Relaxed structures: Pnma YAlO3(100) on Ia-3 Y2O3(110)

2 cells of YAlO3(100) on 1 of Y2O3(110), with [01-1] along [1-1-1]; the film is strained by +2.4% and +1.7% in the plane and −1.3% along its normal. The learned potential PET-MAD placed the film on the substrate, for up to three pairs of terminations. DFT then relaxed up to 6 Å on each side of the interface, with the rest of the substrate held and the rest of the film rigid, and the same atoms of each slab alone.

The interface (28 Al, 144 O and 68 Y atoms), relaxed in r2SCAN+rVV10:
240
Lattice="9.167 0 0 -3.0557 8.6428 0 0 0 50.4" pbc="T T F"
O 5.155 0.825 6.904
O 5.423 8.007 6.917
Y 1.737 5.123 6.951
O 3.927 5.138 6.991
O -0.431 5.522 7.113
Y 4.38 2.929 7.152
O 2.05 3.072 7.237
Y -1.753 7.263 7.165
Y 7.308 1.183 7.325
O 6.492 3.27 7.299
Y 4.395 6.605 8.529
O -0.757 8.548 8.529
O 2.039 6.404 8.66
O -0.489 2.272 8.814
Y -1.496 4.283 8.78
Y 1.501 8.625 8.847
O 6.604 6.33 8.936
Y 1.686 2.013 9.132
O 6.793 0.095 9.183
O 4.019 2.173 9.175
Y -1.328 7.403 10.546
O 6.594 3.25 10.594
O 4.067 5.609 10.573
O -0.473 5.261 10.677
Y 7.82 1.367 10.757
O 2.052 3.471 10.843
Y 1.728 5.679 10.776
O 0.85 0.788 10.932
O 0.835 7.836 10.919
Y 4.398 3.394 10.997
O 3.917 8.638 12.306
Y 7.441 4.462 12.382
O -2.329 6.713 12.388
O 3.783 1.839 12.544
Y 1.528 2.161 12.626
Y 4.583 6.482 12.626
O -0.727 2.482 12.707
O 5.25 4.326 12.945
O 2.329 6.251 12.864
Y 1.726 8.502 12.869
Y 7.838 0.94 14.254
O 2.194 3.515 14.333
O -0.862 5.123 14.341
O 0.994 0.853 14.414
Y 4.385 2.96 14.497
Y -1.726 7.282 14.497
O 0.473 7.704 14.579
O 5.638 1.08 14.661
Y 1.329 5.542 14.74
O 5.117 7.377 14.652
O 5.385 4.231 16.049
O 8.173 2.119 16.13
Y 1.329 2.301 16.125
O 2.583 6.624 16.287
Y 4.583 0 16.368
O 3.529 2.018 16.449
Y -1.528 4.321 16.368
Y 4.782 6.342 16.611
O -2.061 6.524 16.606
O 0.727 4.412 16.687
Y 4.782 3.101 17.996
O 0.994 1.265 18.084
O 0.473 7.563 18.076
O 5.638 0.939 18.157
Y 7.838 1.361 18.239
Y 1.726 5.683 18.239
O 5.117 7.789 18.322
O 6.973 3.52 18.395
O 3.917 5.128 18.403
Y -1.726 7.703 18.483
O 0.843 4.316 19.771
Y 4.382 0.153 19.876
O 3.797 2.398 19.887
O 6.846 6.162 20.038
Y 1.528 2.164 20.084
Y 4.603 6.475 20.117
O 2.351 6.825 20.171
O 8.427 1.91 20.343
Y -1.328 4.17 20.325
O 2.18 0 20.448
Y 1.766 5.294 21.718
O 5.23 0.845 21.857
O 4.084 5.168 21.885
O 5.26 7.809 21.899
Y 4.381 2.973 22.036
O 2.123 3.091 22.072
O 6.564 3.395 22.068
O -0.462 5.413 22.134
Y -1.725 7.275 22.052
Y 7.441 1.194 22.275
O 2.116 6.521 23.45
O -0.401 2.382 23.483
O -0.72 8.583 23.454
Y 4.333 6.654 23.634
Y -1.446 4.275 23.69
Y 1.661 1.929 23.834
Y 1.5 8.559 23.781
O 6.563 6.19 24.125
O 6.845 0.118 24.284
O 3.932 2.252 24.31
O -1.343 4.286 25.909
O 4.355 6.501 25.88
O 1.429 2.381 25.964
O 1.577 8.548 25.98
Y 6.604 6.214 26.369
Y 3.677 1.961 26.518
Y 3.752 8.59 26.561
O 8.076 1.749 26.782
O 1.836 5.941 26.832
O 2.298 0.161 26.997
Al 0.634 1.088 27.03
Al 6.883 3.146 27.019
O 5.415 4.382 26.952
Al 3.589 5.378 27.04
Al 0.715 7.417 27.066
Y 0.584 4.142 27.153
O 6.008 8.118 27.696
O 5.627 1.952 27.773
O 3.019 3.796 27.843
O -0.588 6.307 27.807
O 0.973 2.025 28.527
O 7.636 3.808 28.508
O 4.062 6.235 28.523
O 1.388 8.104 28.566
O 6.971 0.192 29.341
Y 5.18 4.165 29.254
Y -0.916 8.486 29.267
Al 5.238 0.913 29.429
O 0.889 4.575 29.396
Al 5.173 7.44 29.406
Al 2.153 3.116 29.503
Al -0.914 5.285 29.486
O 3.453 1.7 29.566
O 6.484 6.017 29.579
Y 8.24 2.012 29.769
Y 2.2 6.412 29.783
O 5.854 2.39 30.528
O -2.821 8.521 30.518
O 3.317 4.172 30.566
O -0.297 6.724 30.563
O 1.27 2.402 31.05
O -1.277 4.197 31.041
O 4.304 6.726 31.036
O 1.787 8.517 31.047
Y 3.707 2.073 31.866
Y 6.763 6.395 31.866
O 7.999 1.659 31.998
O 1.888 5.98 31.998
Al 0.62 0.947 32.105
Al 6.732 3.108 32.105
Al 3.676 5.268 32.105
Al 0.62 7.429 32.105
O 2.409 0.233 32.21
O 5.464 4.555 32.21
Y 0.587 4.14 32.341
Y 3.643 8.461 32.341
O 5.565 2.043 33.196
O 3.065 3.815 33.2
O -0.546 6.364 33.196
O 6.121 8.136 33.2
O 0.982 2.044 33.628
O 7.646 3.814 33.629
O 4.038 6.365 33.628
O 1.535 8.136 33.629
Y 5.171 4.14 34.486
Y -0.94 8.461 34.486
O 6.992 0.234 34.614
O 0.881 4.555 34.614
Al 5.204 0.946 34.722
Al 2.148 3.107 34.722
Al -0.908 5.268 34.722
Al 5.204 7.428 34.722
O 3.415 1.658 34.83
O 6.471 5.979 34.83
Y 8.29 2.072 34.961
Y 2.179 6.394 34.961
O 5.817 2.398 35.816
O 3.312 4.168 35.819
O -0.294 6.719 35.816
O -2.799 8.49 35.819
O 1.232 2.397 36.246
O -1.27 4.17 36.247
O 4.287 6.719 36.246
O 1.786 8.491 36.247
Y 3.707 2.073 37.103
Y 6.763 6.395 37.103
O 7.999 1.659 37.235
O 1.888 5.98 37.235
Al 0.62 0.947 37.343
Al 6.732 3.108 37.342
Al 3.676 5.268 37.343
Al 0.62 7.429 37.342
O 2.409 0.233 37.448
O 5.464 4.555 37.448
Y 0.587 4.14 37.579
Y 3.643 8.461 37.579
O 5.565 2.043 38.434
O 3.065 3.815 38.438
O -0.546 6.364 38.434
O 6.121 8.136 38.438
O 0.993 2.058 38.87
O 7.655 3.828 38.869
O 4.048 6.379 38.87
O 1.543 8.149 38.869
Y 5.18 4.154 39.699
Y -0.931 8.476 39.699
O 6.981 0.219 39.923
O 0.87 4.54 39.923
Al 5.181 0.957 39.986
Al 2.167 3.09 39.987
Al -0.93 5.278 39.986
Al 5.222 7.411 39.987
O 3.414 1.656 40.089
O 6.47 5.978 40.089
Y 8.324 2.12 40.234
Y 2.213 6.441 40.234
O 5.844 2.413 40.966
O 3.318 4.198 40.968
O -0.268 6.735 40.966
O -2.793 8.52 40.968
O 1.256 2.36 41.578
O -1.315 4.177 41.576
O 4.312 6.681 41.578
O 1.741 8.498 41.576
Al 0.625 0.776 42.502
O 8.11 1.816 42.515
Y 3.69 2.05 42.466
Al 6.57 3.054 42.5
Al 3.681 5.097 42.502
O 1.998 6.137 42.515
Y 6.746 6.371 42.466
Al 0.459 7.375 42.5
O 2.403 0.225 42.749
O 5.459 4.546 42.749
Y 6.842 0.023 42.775
Y 0.731 4.344 42.775
O 5.669 1.809 43.491
O 2.804 3.835 43.493
O -0.442 6.13 43.491
O 5.86 8.157 43.493

The strained slab of Pnma YAlO3(100) alone (28 Al, 84 O and 28 Y atoms), relaxed in r2SCAN+rVV10:
140
Lattice="9.167 0 0 -3.0557 8.6428 0 0 0 30.72" pbc="T T F"
O 4.738 0.083 6.61
O 1.49 2.38 6.611
O -1.374 4.404 6.61
O 4.546 6.701 6.611
O 8.012 1.674 7.338
Y 3.568 1.872 7.323
O 1.9 5.996 7.339
Y 6.623 6.194 7.323
O 2.298 0.078 7.574
Al 0.618 1.125 7.593
Al 6.902 3.163 7.593
Y 0.611 4.174 7.61
O 5.354 4.399 7.574
Al 3.673 5.446 7.593
Al 0.791 7.484 7.593
Y 3.667 8.495 7.61
O 5.619 2.038 8.5
O 3.04 3.861 8.502
O -0.492 6.359 8.5
O 6.096 8.183 8.501
O 0.98 2.014 9.13
O 7.62 3.802 9.129
O 4.036 6.335 9.13
O 1.508 8.123 9.129
Y 5.145 4.104 9.85
Y -0.966 8.425 9.85
O 6.993 0.234 9.996
O 0.882 4.555 9.996
Al 5.231 0.937 10.101
O 3.433 1.681 10.132
Al 2.132 3.128 10.101
Al -0.88 5.258 10.101
O 6.488 6.002 10.132
Al 5.188 7.45 10.101
Y 8.279 2.054 10.392
Y 2.168 6.376 10.392
O 5.818 2.39 11.197
O 3.305 4.166 11.198
O -0.293 6.711 11.197
O -2.807 8.487 11.198
O 1.258 2.4 11.666
O -1.274 4.191 11.666
O 4.314 6.722 11.667
O 1.781 8.512 11.666
Y 3.707 2.072 12.496
Y 6.763 6.393 12.496
O 7.999 1.657 12.628
O 1.888 5.979 12.628
Al 0.62 0.945 12.736
Al 6.732 3.106 12.735
Al 3.676 5.266 12.736
Al 0.621 7.427 12.735
O 2.409 0.232 12.841
O 5.465 4.553 12.841
Y 0.588 4.138 12.972
Y 3.643 8.459 12.972
O 5.565 2.041 13.827
O 3.065 3.813 13.831
O -0.546 6.362 13.827
O 6.121 8.134 13.831
O 0.982 2.042 14.259
O 7.646 3.812 14.259
O 4.038 6.364 14.259
O 1.535 8.134 14.259
Y 5.171 4.138 15.117
Y -0.94 8.46 15.117
O 6.993 0.232 15.245
O 0.881 4.553 15.245
Al 5.204 0.944 15.353
Al 2.148 3.105 15.352
Al -0.907 5.266 15.353
Al 5.204 7.426 15.352
O 3.415 1.656 15.461
O 6.471 5.977 15.461
Y 8.29 2.071 15.592
Y 2.179 6.392 15.592
O 5.818 2.396 16.447
O 3.313 4.167 16.449
O -0.294 6.717 16.447
O -2.799 8.488 16.449
O 1.232 2.396 16.877
O -1.27 4.168 16.878
O 4.288 6.717 16.877
O 1.786 8.489 16.878
Y 3.707 2.072 17.734
Y 6.763 6.393 17.734
O 7.999 1.657 17.866
O 1.888 5.979 17.866
Al 0.62 0.945 17.973
Al 6.732 3.106 17.973
Al 3.676 5.266 17.973
Al 0.621 7.427 17.973
O 2.409 0.232 18.078
O 5.465 4.553 18.078
Y 0.588 4.138 18.209
Y 3.643 8.459 18.209
O 5.565 2.041 19.064
O 3.065 3.813 19.068
O -0.546 6.362 19.064
O 6.121 8.134 19.068
O 0.993 2.056 19.5
O 7.655 3.826 19.5
O 4.049 6.377 19.5
O 1.543 8.147 19.5
Y 5.18 4.152 20.33
Y -0.931 8.474 20.33
O 6.981 0.217 20.554
Al 5.182 0.955 20.616
Al 2.167 3.088 20.617
O 0.87 4.538 20.554
Al -0.93 5.276 20.616
Al 5.223 7.409 20.617
O 3.414 1.654 20.72
O 6.47 5.976 20.72
Y 8.324 2.118 20.865
Y 2.213 6.439 20.865
O 5.844 2.412 21.596
O 3.319 4.196 21.599
O -0.267 6.733 21.596
O -2.793 8.518 21.599
O 1.257 2.358 22.209
O -1.314 4.175 22.206
O 4.312 6.68 22.209
O 1.741 8.497 22.206
Al 0.625 0.774 23.132
O 8.11 1.814 23.145
Y 3.691 2.048 23.097
Al 6.57 3.052 23.13
Al 3.681 5.095 23.132
O 1.998 6.136 23.145
Y 6.746 6.369 23.097
Al 0.459 7.374 23.13
Y 6.842 0.021 23.405
O 2.403 0.223 23.38
Y 0.731 4.342 23.405
O 5.459 4.544 23.38
O 5.669 1.807 24.121
O 2.805 3.833 24.123
O -0.442 6.128 24.121
O 5.86 8.155 24.123

The interface (28 Al, 144 O and 68 Y atoms), relaxed in r2SCAN+rVV10:
240
Lattice="9.167 0 0 -3.0557 8.6428 0 0 0 50.4" pbc="T T F"
O 3.828 2.338 6.917
O 0.858 4.26 6.853
Y 4.315 0.217 7.042
O 6.652 5.924 7.072
O 2.449 6.985 7.114
Y 1.542 2.227 7.221
Y 4.61 6.529 7.249
O -0.659 1.963 7.424
Y -1.24 4.171 7.396
O 2.268 0.02 7.461
Y 1.724 5.346 8.563
O 4.039 5.229 8.84
O 5.252 7.834 8.797
O 5.252 0.819 8.862
Y -1.715 7.266 8.873
Y 4.409 2.998 8.952
O 2.087 3.108 9.139
O 6.603 3.384 9.094
O -0.465 5.402 9.096
Y 7.477 1.26 9.2
O -0.732 8.544 10.509
O 2.057 6.441 10.584
Y 4.379 6.633 10.63
O -0.462 2.312 10.776
Y -1.515 4.332 10.848
Y 4.58 0.002 10.862
O 6.586 6.342 10.911
Y 1.736 2.026 11.079
O 4.054 2.213 11.08
O 6.852 0.077 11.172
O 6.584 3.242 12.549
Y -1.329 7.422 12.469
O -0.473 5.26 12.63
O 4.05 5.587 12.557
Y 7.838 1.361 12.712
Y 1.726 5.683 12.712
O 2.061 3.468 12.795
O 0.862 0.806 12.876
O 0.861 7.841 12.868
Y 4.385 3.381 12.956
Y 7.441 4.462 14.34
O -2.329 6.713 14.346
O 3.917 8.638 14.264
O 3.783 1.839 14.502
Y 1.528 2.161 14.584
Y 4.583 6.482 14.584
O -0.727 2.482 14.665
O 2.329 6.251 14.822
Y 1.726 8.502 14.827
O 5.25 4.326 14.903
Y 7.838 0.94 16.212
O 2.194 3.515 16.291
O -0.862 5.123 16.299
O 0.994 0.853 16.372
Y 4.385 2.96 16.455
Y -1.726 7.282 16.455
O 0.473 7.704 16.537
O 5.638 1.08 16.619
O 5.117 7.377 16.61
Y 1.329 5.542 16.698
O 5.385 4.231 18.007
O 8.173 2.119 18.088
Y 1.329 2.301 18.083
O 2.583 6.624 18.245
Y 4.583 0 18.326
Y -1.528 4.321 18.326
O 3.529 2.018 18.407
O 0.727 4.412 18.645
Y 4.782 6.342 18.569
O -2.061 6.524 18.564
Y 4.783 3.1 19.957
O 0.451 7.538 20.02
O 5.639 0.939 20.118
O 1.013 1.273 20.051
Y 7.842 1.357 20.163
Y 1.727 5.671 20.209
O 6.988 3.523 20.343
O 5.108 7.791 20.284
O 3.92 5.14 20.371
Y -1.755 7.715 20.404
Y 4.35 0.132 21.81
O 3.697 2.357 21.751
O 0.888 4.298 21.833
O 6.8 6.176 21.98
Y 1.516 2.15 22.134
Y 4.526 6.42 22.136
O 2.301 6.819 22.145
O 8.486 1.836 22.254
Y -1.35 4.176 22.336
O -0.881 8.64 22.402
O 3.899 5.049 23.617
O 6.541 3.191 23.667
Y 1.706 5.248 23.714
O 5.147 0.748 23.755
Y 4.423 2.961 23.817
Y -1.7 7.251 23.8
Y 7.223 1.121 23.895
O -0.588 5.422 24.208
O 5.331 7.741 24.24
O 2.063 3.007 24.361
O 1.497 5.493 25.929
O 7.408 1.147 26.037
O 4.627 3.007 26.033
O -1.448 7.487 25.974
Y 2.425 3.436 26.54
Y 5.475 7.814 26.526
Y -0.645 5.474 26.648
O 7.193 3.725 26.811
O 1.082 8.039 26.872
O 0.636 0.986 27.042
Al 2.392 0.018 27.098
Al 8.345 2.285 27.094
Al 5.433 4.311 27.056
O 3.762 5.256 27.061
Al 2.285 6.599 27.089
Y 5.397 1.209 27.155
O 0.456 3.459 27.801
O 6.118 5.922 27.814
O 3.535 7.752 27.846
O 3.033 1.589 27.885
O 7.598 1.612 28.581
O 5.082 3.372 28.566
O 1.568 5.916 28.569
O -1.079 7.794 28.59
Y 0.859 1.216 29.329
Y 3.923 5.544 29.314
O 5.153 0.821 29.43
O -0.92 5.195 29.386
Al 6.944 0.131 29.542
Al 3.898 2.28 29.543
Al 0.817 4.472 29.475
Al -2.191 6.585 29.456
O 2.602 3.698 29.617
O 5.652 8.02 29.619
Y 6.96 3.39 29.819
Y 0.792 7.619 29.823
O 2.734 1.222 30.615
O 0.2 3.006 30.581
O 5.812 5.517 30.581
O 3.277 7.314 30.603
O 7.321 1.193 31.098
O 4.783 2.991 31.093
O 1.206 5.525 31.085
O -1.322 7.311 31.088
Y 2.336 3.323 31.914
Y 5.392 7.644 31.914
O 7.213 3.736 32.046
O 1.102 8.057 32.046
Al 2.369 0.126 32.153
Al -0.686 2.288 32.154
Al 5.425 4.448 32.153
Al 2.369 6.609 32.154
O 0.583 0.839 32.259
O 3.638 5.16 32.259
Y 5.46 1.254 32.39
Y -0.652 5.575 32.39
O 2.984 1.581 33.245
O 0.48 3.348 33.248
O 6.04 5.903 33.245
O 3.536 7.669 33.248
O 7.567 1.581 33.677
O 5.064 3.35 33.677
O 1.455 5.902 33.677
O -1.048 7.672 33.677
Y 0.876 1.253 34.535
Y 3.931 5.575 34.535
O 5.166 0.839 34.663
O -0.945 5.16 34.663
Al 6.954 0.127 34.77
Al 3.898 2.288 34.771
Al 0.842 4.448 34.77
Al -2.214 6.609 34.771
O 2.631 3.737 34.878
O 5.686 8.058 34.878
Y 6.92 3.324 35.01
Y 0.809 7.645 35.01
O 2.734 1.225 35.865
O 0.229 2.997 35.867
O 5.79 5.547 35.865
O 3.285 7.318 35.867
O 7.317 1.227 36.295
O 4.812 2.995 36.296
O 1.206 5.549 36.295
O -1.299 7.316 36.296
Y 2.336 3.323 37.152
Y 5.392 7.644 37.152
O 7.213 3.736 37.284
O 1.102 8.057 37.284
Al 2.369 0.126 37.391
Al -0.686 2.288 37.391
Al 5.425 4.448 37.391
Al 2.369 6.609 37.391
O 0.583 0.839 37.496
O 3.638 5.16 37.496
Y 5.46 1.254 37.627
Y -0.652 5.575 37.627
O 2.984 1.581 38.482
O 0.48 3.348 38.486
O 6.04 5.903 38.482
O 3.536 7.669 38.486
O 7.557 1.566 38.918
O 5.054 3.338 38.918
O 1.446 5.887 38.918
O -1.058 7.659 38.918
Y 0.865 1.241 39.748
Y 3.921 5.562 39.748
Al 6.976 0.115 40.035
O 5.176 0.854 39.971
Al 3.88 2.305 40.034
Al 0.864 4.436 40.035
O -0.935 5.175 39.971
Al -2.231 6.627 40.034
O 2.632 3.738 40.137
O 5.687 8.06 40.137
Y 6.887 3.276 40.282
Y 0.776 7.597 40.282
O 2.728 1.195 41.014
O 0.203 2.981 41.017
O 5.783 5.516 41.014
O 3.259 7.302 41.017
O 7.36 1.216 41.627
O 4.79 3.035 41.624
O 1.249 5.538 41.627
O -1.321 7.356 41.624
Al 2.366 0.297 42.548
Al -0.523 2.34 42.55
Y 2.353 3.347 42.515
Al 5.421 4.618 42.548
Al 2.532 6.661 42.55
Y 5.409 7.668 42.515
O 7.102 3.579 42.563
O 0.99 7.901 42.563
O 0.589 0.847 42.797
Y 5.315 1.051 42.823
O 3.644 5.169 42.797
Y -0.797 5.372 42.823
O 3.24 1.562 43.539
O 0.374 3.587 43.541
O 6.295 5.883 43.539
O 3.43 7.908 43.541
